Relaxed structures from a DFT study of these cases:
- (cyclopentadienyl)tris(dimethylamido)hafnium adsorbed on a full inhibitor layer of 2,2,6,6-tetramethyl-3,5-heptanedione (enol) (bound by Hthd → C11H19O2* + ½ H2; 1.9 per nm²) on bare Ru(0001)
- the reaction HfCp(NMe2)3 → C11H22HfN3* + H* (by C-H scission; HfCp(NMe2)3 = (cyclopentadienyl)tris(dimethylamido)hafnium) at a full inhibitor layer of 2,2,6,6-tetramethyl-3,5-heptanedione (enol) (bound by Hthd → C11H19O2* + ½ H2; 1.9 per nm²) on bare Ru(0001)
- the reaction [C11H19O2]* + HfCp(NMe2)3 → NMe2* + [C11H19O2]Hf(C5H5)(NMe2)2* (HfCp(NMe2)3 = (cyclopentadienyl)tris(dimethylamido)hafnium) at a full inhibitor layer of 2,2,6,6-tetramethyl-3,5-heptanedione (enol) (bound by Hthd → C11H19O2* + ½ H2; 1.9 per nm²) on bare Ru(0001)
- the reaction HfCp(NMe2)3 → Hf(C5H5)(NMe2)2* + NMe2* (HfCp(NMe2)3 = (cyclopentadienyl)tris(dimethylamido)hafnium) at a full inhibitor layer of 2,2,6,6-tetramethyl-3,5-heptanedione (enol) (bound by Hthd → C11H19O2* + ½ H2; 1.9 per nm²) on bare Ru(0001)
- (cyclopentadienyl)tris(dimethylamido)hafnium adsorbed on a full inhibitor layer of 2,2,6,6-tetramethyl-3,5-heptanedione (enol) (bound by Hthd → C11H19O2* + ½ H2; 1.9 per nm²), less one molecule per cell, on bare Ru(0001)
- the reaction HfCp(NMe2)3 → C11H22HfN3* + H* (by C-H scission; HfCp(NMe2)3 = (cyclopentadienyl)tris(dimethylamido)hafnium) at a full inhibitor layer of 2,2,6,6-tetramethyl-3,5-heptanedione (enol) (bound by Hthd → C11H19O2* + ½ H2; 1.9 per nm²), less one molecule per cell, on bare Ru(0001)

They can include metastable forms and reference structures, such as a clean host or a free molecule. Learned potentials proposed many of the starting structures, and made any amorphous part.

A slab (C33H61HfN3O4Ru100), relaxed in r2SCAN+rVV10 with the first 50 atoms held:
202
Lattice="13.485 0 0 -6.7425 11.6784 0 0 0 27.5" pbc="T T F"
Ru 0 1.557 6
Ru 2.697 1.557 6
Ru 5.394 1.557 6
Ru 8.091 1.557 6
Ru 10.788 1.557 6
Ru -1.349 3.893 6
Ru 1.348 3.893 6
Ru 4.045 3.893 6
Ru 6.742 3.893 6
Ru 9.439 3.893 6
Ru -2.697 6.229 6
Ru 0 6.229 6
Ru 2.697 6.229 6
Ru 5.394 6.229 6
Ru 8.091 6.229 6
Ru -4.046 8.564 6
Ru -1.349 8.564 6
Ru 1.348 8.564 6
Ru 4.045 8.564 6
Ru 6.742 8.564 6
Ru -5.394 10.9 6
Ru -2.697 10.9 6
Ru 0 10.9 6
Ru 2.697 10.9 6
Ru 5.394 10.9 6
Ru 1.348 0.779 8.126
Ru 4.045 0.779 8.126
Ru 6.742 0.779 8.126
Ru 9.439 0.779 8.126
Ru 12.136 0.779 8.126
Ru 0 3.114 8.126
Ru 2.697 3.114 8.126
Ru 5.394 3.114 8.126
Ru 8.091 3.114 8.126
Ru 10.788 3.114 8.126
Ru -1.349 5.45 8.126
Ru 1.348 5.45 8.126
Ru 4.045 5.45 8.126
Ru 6.742 5.45 8.126
Ru 9.439 5.45 8.126
Ru -2.697 7.786 8.126
Ru 0 7.786 8.126
Ru 2.697 7.786 8.126
Ru 5.394 7.786 8.126
Ru 8.091 7.786 8.126
Ru -4.046 10.121 8.126
Ru -1.349 10.121 8.126
Ru 1.348 10.121 8.126
Ru 4.045 10.121 8.126
Ru 6.742 10.121 8.126
Ru 2.689 1.563 10.235
Ru 5.395 1.556 10.232
Ru -1.363 3.9 10.246
Ru 4.035 3.896 10.202
Ru -0.015 6.221 10.239
Ru -4.05 8.56 10.242
Ru 1.357 8.569 10.242
Ru 6.744 8.567 10.247
Ru 0 10.894 10.237
Ru -0.006 1.553 10.259
Ru 8.089 1.559 10.251
Ru 10.796 1.554 10.255
Ru 1.335 3.907 10.257
Ru 6.729 3.888 10.251
Ru 9.438 3.893 10.264
Ru -2.701 6.221 10.259
Ru 2.702 6.238 10.255
Ru 5.394 6.232 10.259
Ru 8.093 6.235 10.253
Ru -1.352 8.563 10.25
Ru 4.051 8.574 10.27
Ru -5.391 10.906 10.257
Ru -2.694 10.919 10.253
Ru 2.699 10.906 10.256
Ru 5.393 10.895 10.27
Ru 1.371 0.829 12.287
Ru 9.449 0.77 12.274
Ru 12.153 0.797 12.336
Ru 0.024 3.091 12.278
Ru 2.673 3.116 12.264
Ru 8.057 3.062 12.312
Ru 10.788 3.123 12.309
Ru 5.373 3.15 12.338
Ru 1.359 5.464 12.302
Ru 4.067 5.451 12.289
Ru 6.749 5.477 12.294
Ru 9.431 5.452 12.314
Ru 5.395 7.735 12.292
Ru -2.729 7.788 12.275
Ru 0.01 7.795 12.313
Ru 2.734 7.79 12.301
Ru 8.101 7.752 12.289
Ru -4.029 10.107 12.301
Ru 1.39 10.109 12.278
Ru 6.763 10.124 12.316
Ru -1.309 10.177 12.284
Ru 6.818 0.724 12.426
Ru 4.006 0.803 12.384
Ru 4.06 10.12 12.414
Ru -1.344 5.454 12.47
H -2.696 4.674 13.432
C -0.155 6.148 14.028
O 7.144 2.078 14.064
O -0.908 11.282 14.083
C 5.913 2.661 14.339
H -4.411 10.313 14.257
C 4.701 0.321 14.397
C 4.754 1.763 14.368
H -2.807 9.407 14.415
O 6.763 10.044 14.443
O 12.01 0.775 14.463
C 1.066 5.492 14.538
H 9.481 2.241 14.59
H 1.215 4.421 14.607
H 7.165 5.222 14.582
C -0.069 7.521 14.572
H -0.889 8.225 14.671
C 4.406 10.226 14.658
H 3.891 2.228 14.824
H 4.656 5.177 14.77
C 4.347 11.674 14.847
C -3.547 10.04 14.916
H 1.526 11.472 14.868
C 5.71 9.704 15.026
H 2.096 0.898 15.159
H 8.128 3.903 15.233
H 6.196 6.985 15.168
H -2.783 7.211 15.198
H 3.587 9.722 15.152
C 1.838 6.446 15.291
C 1.161 7.657 15.313
C 7.239 4.501 15.413
H 9.486 5.97 15.432
H 7.665 7.94 15.351
C 5.994 3.64 15.531
C -2.909 11.306 15.468
C 9.88 2.053 15.592
H 10.819 2.598 15.688
H -0.468 3.254 15.732
C 4.764 4.536 15.656
H -4.012 9.437 15.699
C 10.071 0.566 15.846
H 3.837 3.969 15.781
H 2.771 6.216 15.781
H 1.47 8.557 15.824
C 6.748 7.627 15.855
C 1.991 11.507 15.857
C 2.715 0.528 15.986
C -3.274 6.604 15.962
H 1.181 2.748 16.123
H 4.014 7.78 16.077
H 2.099 10.488 16.235
H 9.166 2.447 16.316
H 7.385 5.078 16.326
C 5.896 8.821 16.262
H -1.243 10.169 16.303
H 8.042 0.343 16.526
H 3.1 1.381 16.549
H 4.875 5.183 16.533
C 0.228 3.078 16.562
Hf -0.3 5.994 16.614
H -3.845 7.277 16.623
C -1.99 10.895 16.633
H 6.923 2.078 16.732
N -2.319 5.822 16.708
H 7.014 7.053 16.744
H -4.677 11.642 16.656
C 6.113 2.804 16.819
C 4.587 8.3 16.846
H 7.658 9.891 16.926
H 5.28 0.078 17.045
H 5.186 2.264 17.019
H -0.172 2.231 17.138
C 10.709 0.425 17.243
H 9.729 4.366 17.234
H 11.697 0.887 17.271
H 3.963 9.087 17.27
C 6.672 9.637 17.309
N 0.381 4.253 17.398
H -2.587 10.442 17.429
H 4.051 11.061 17.548
H 4.809 7.587 17.645
H 6.161 10.559 17.585
H 6.318 3.453 17.674
C 10.494 5 17.698
H 10.072 0.938 17.969
H 2.113 7.183 18.014
H -2.278 4.357 18.217
N 0.011 7.277 18.162
H 6.795 9.029 18.21
H 2.214 3.665 18.28
H 1.477 8.786 18.434
H 9.985 5.625 18.45
C 1.196 3.986 18.559
H -2.002 7.643 18.622
C 1.332 7.702 18.576
H -0.923 9.025 18.895
C -1.007 7.929 18.962
H 0.765 3.18 19.172
H 1.279 4.877 19.182
H 1.502 7.491 19.642
H -0.913 7.662 20.025

A slab (C22H38O4Ru100), relaxed in r2SCAN+rVV10 with the first 50 atoms held:
164
Lattice="13.485 0 0 -6.7425 11.6784 0 0 0 25" pbc="T T F"
Ru 0 1.557 6
Ru 2.697 1.557 6
Ru 5.394 1.557 6
Ru 8.091 1.557 6
Ru 10.788 1.557 6
Ru -1.349 3.893 6
Ru 1.348 3.893 6
Ru 4.045 3.893 6
Ru 6.742 3.893 6
Ru 9.439 3.893 6
Ru -2.697 6.229 6
Ru 0 6.229 6
Ru 2.697 6.229 6
Ru 5.394 6.229 6
Ru 8.091 6.229 6
Ru -4.046 8.564 6
Ru -1.349 8.564 6
Ru 1.348 8.564 6
Ru 4.045 8.564 6
Ru 6.742 8.564 6
Ru -5.394 10.9 6
Ru -2.697 10.9 6
Ru 0 10.9 6
Ru 2.697 10.9 6
Ru 5.394 10.9 6
Ru 1.348 0.779 8.126
Ru 4.045 0.779 8.126
Ru 6.742 0.779 8.126
Ru 9.439 0.779 8.126
Ru 12.136 0.779 8.126
Ru 0 3.114 8.126
Ru 2.697 3.114 8.126
Ru 5.394 3.114 8.126
Ru 8.091 3.114 8.126
Ru 10.788 3.114 8.126
Ru -1.349 5.45 8.126
Ru 1.348 5.45 8.126
Ru 4.045 5.45 8.126
Ru 6.742 5.45 8.126
Ru 9.439 5.45 8.126
Ru -2.697 7.786 8.126
Ru 0 7.786 8.126
Ru 2.697 7.786 8.126
Ru 5.394 7.786 8.126
Ru 8.091 7.786 8.126
Ru -4.046 10.121 8.126
Ru -1.349 10.121 8.126
Ru 1.348 10.121 8.126
Ru 4.045 10.121 8.126
Ru 6.742 10.121 8.126
Ru 2.682 1.565 10.234
Ru 5.396 1.556 10.226
Ru 8.089 1.56 10.249
Ru 4.031 3.896 10.218
Ru 6.73 3.89 10.249
Ru -4.045 8.56 10.246
Ru -1.35 8.563 10.248
Ru 1.352 8.563 10.245
Ru 6.742 8.567 10.247
Ru -0.005 10.892 10.25
Ru -0.008 1.561 10.26
Ru 10.793 1.558 10.254
Ru -1.353 3.895 10.251
Ru 1.333 3.905 10.259
Ru 9.437 3.894 10.26
Ru -2.701 6.233 10.262
Ru -0.002 6.232 10.255
Ru 2.695 6.24 10.261
Ru 5.391 6.232 10.257
Ru 8.095 6.235 10.257
Ru 4.05 8.572 10.261
Ru -5.393 10.905 10.26
Ru -2.692 10.915 10.255
Ru 2.695 10.903 10.252
Ru 5.39 10.897 10.268
Ru 1.372 0.817 12.286
Ru 9.443 0.766 12.274
Ru 12.151 0.8 12.329
Ru 0.013 3.146 12.299
Ru 2.653 3.141 12.28
Ru 5.374 3.142 12.326
Ru 8.061 3.066 12.308
Ru 10.791 3.144 12.298
Ru -1.35 5.455 12.31
Ru 1.342 5.471 12.306
Ru 4.033 5.461 12.302
Ru 6.747 5.476 12.294
Ru 9.452 5.453 12.297
Ru 5.394 7.738 12.289
Ru -2.685 7.757 12.295
Ru 0.011 7.778 12.303
Ru 2.689 7.773 12.311
Ru 8.1 7.754 12.289
Ru -4.03 10.11 12.305
Ru 1.381 10.082 12.288
Ru 6.758 10.122 12.317
Ru -1.3 10.159 12.309
Ru 6.807 0.732 12.427
Ru 4.007 0.805 12.361
Ru 4.059 10.121 12.407
O 7.147 2.098 14.058
O -0.934 11.339 14.075
C 5.93 2.696 14.342
H -4.388 10.268 14.256
C 4.674 0.381 14.379
O 12.082 0.776 14.443
C 4.753 1.827 14.362
O 6.744 10.008 14.437
H 7.207 5.267 14.499
H -2.747 9.427 14.492
H 9.564 2.351 14.563
C 4.392 10.264 14.647
H 4.694 5.252 14.726
C 11.127 0.037 14.823
H 3.893 2.306 14.81
H 1.54 11.668 14.827
C -3.52 10.061 14.937
C 5.675 9.691 15.009
H 2.035 0.935 15.059
H 8.165 3.934 15.133
H 6.193 6.98 15.114
H 3.556 9.79 15.139
C 7.294 4.549 15.334
H 7.649 7.93 15.419
C -2.945 11.378 15.45
C 10.003 2.151 15.55
C 6.034 3.713 15.498
H 10.979 2.637 15.589
C 4.809 4.616 15.615
H 3.88 4.059 15.748
H -3.985 9.483 15.74
C 10.123 0.654 15.807
C 6.699 7.607 15.849
C 2.018 11.644 15.81
C 2.638 0.586 15.908
H 3.938 7.716 15.982
H 2.078 10.604 16.138
H 7.485 5.137 16.23
C 5.817 8.786 16.232
H 9.351 2.6 16.301
H -1.26 10.334 16.351
H 8.096 0.482 16.504
H 2.983 1.456 16.471
H 4.923 5.274 16.48
H 1.979 0.013 16.563
C -2.033 11.044 16.646
H 6.967 2.183 16.741
H 6.901 7.011 16.741
C 6.162 2.914 16.809
C 4.486 8.255 16.76
H 5.199 0.261 17.03
H 5.232 2.388 17.033
H 7.549 9.868 16.962
C 10.756 0.487 17.205
H 11.757 0.921 17.239
H 3.842 9.042 17.155
C 6.555 9.593 17.316
H -2.627 10.605 17.451
H 4.062 11.118 17.5
H 6.376 3.59 17.642
H 4.682 7.554 17.576
H 6.028 10.501 17.6
H 10.128 1.01 17.93
H 6.665 8.967 18.204
